Relaxed surfaces of Pd2AgAl5O10H2 (P2/m)

Miller indices refer to the conventional cell with roughly a = 4.9 Å, b = 2.8 Å, c = 26.8 Å, beta = 93.5°. A slab's termination, or an adsorbate's site, needn't be the most stable one. Unless it was free, the lattice is the bulk crystal's, which may come from another functional.

A (001) slab (2 Ag, 10 Al, 4 H, 20 O and 4 Pd atoms), relaxed in r2SCAN with the first 25 atoms held:
40
Lattice="2.8433 0 0 0 4.9436 0 0 0 40.9988" pbc="T T F"
H 0 1.703 11.625
O 0 1.671 12.674
O 1.422 4.108 12.722
Al 0 4.927 13.641
Al 1.422 2.502 13.685
O 1.422 0.845 14.576
O 0 3.29 14.658
Ag 1.422 0.827 16.681
Pd 0 3.294 16.704
O 1.422 0.825 18.794
O 0 3.296 18.76
Al 0 1.648 19.729
Al 1.422 4.122 19.721
O 1.422 2.48 20.688
O 0 4.938 20.693
Pd 0 0 22.712
Pd 1.422 2.472 22.712
O 0 0.006 24.731
O 1.422 2.464 24.735
Al 1.422 0.821 25.703
Al 0 3.296 25.695
O 1.422 4.119 26.629
O 0 1.647 26.664
Pd 0 1.649 28.719
Ag 1.422 4.117 28.742
H 1.422 2.716 7.281
O 1.422 2.545 8.224
O 0 4.929 8.343
Al 1.422 0.818 9.198
Al 0 3.365 9.288
O 0 1.724 10.139
O 1.422 4.118 10.269
H 1.422 4.096 11.318
O 0 1.653 30.742
O 1.422 4.075 30.879
Al 1.422 2.399 31.695
Al 0 0.046 31.832
O 1.422 0.855 32.689
O 0 3.25 32.768
H 0 3.085 33.712
